Relaxed structures from a DFT study of the aqueous cleavage of the Si-O bond of Si(CH3)3-OSiH3 (a cluster model of a low-k organosilicate) by water; 3 further explicit waters

They can include metastable forms and fragments. Learned potentials proposed many of the starting structures.

The reactants' complex (3 C, 20 H, 5 O and 2 Si atoms, singlet), relaxed in B3LYP-D4 in a continuum of water:
30
pbc="F F F"
C -0.058 -1.465 0.652
Si 1.321 -0.225 0.8
C 2.958 -1.056 1.125
C 0.948 1.068 2.086
O 1.429 0.571 -0.685
Si 2.606 1.002 -1.757
O -1.162 1.389 -1.483
O -2.786 1.402 0.72
O -2.353 -0.97 -2.318
O -3.933 -0.97 -0.061
H 0.139 -2.18 -0.163
H -1.02 -0.969 0.451
H -0.158 -2.035 1.591
H 3.781 -0.323 1.166
H 3.193 -1.798 0.345
H 2.928 -1.582 2.094
H 0.02 1.61 1.843
H 0.821 0.602 3.077
H 1.766 1.803 2.155
H 3.28 -0.203 -2.301
H 1.955 1.748 -2.858
H 3.618 1.864 -1.099
H -1.546 0.565 -1.869
H -0.25 1.14 -1.229
H -2.242 1.323 1.517
H -2.138 1.457 -0.03
H -2.969 -1.047 -1.548
H -2.926 -0.904 -3.096
H -3.547 -0.142 0.322
H -3.676 -1.675 0.551

The products' complex (3 C, 20 H, 5 O and 2 Si atoms, singlet), relaxed in B3LYP-D4 in a continuum of water:
30
pbc="F F F"
C -0.293 1.689 -0.452
Si 0.276 0.264 -1.516
C 1.876 0.653 -2.386
C -1.064 -0.211 -2.727
O -1.384 -1.484 1.247
Si -2.972 -1.648 0.808
O 1.856 1.061 2.689
O 2.828 -0.877 1.037
O 0.621 -1.059 -0.533
O -0.73 0.311 3.062
H -0.516 2.571 -1.076
H -1.208 1.427 0.103
H 0.48 1.974 0.279
H 2.666 0.914 -1.663
H 2.225 -0.207 -2.98
H 1.745 1.508 -3.07
H -0.754 -1.067 -3.349
H -1.295 0.633 -3.399
H -1.994 -0.488 -2.205
H -3.001 -2.628 -0.301
H -3.79 -2.146 1.943
H -3.536 -0.353 0.348
H 0.217 0.589 2.94
H 1.867 1.895 2.194
H 2.263 0.396 2.076
H 3.57 -0.596 0.48
H -0.092 -1.297 0.11
H 2.061 -0.975 0.416
H -0.781 -0.033 3.966
H -1.144 -0.816 1.96
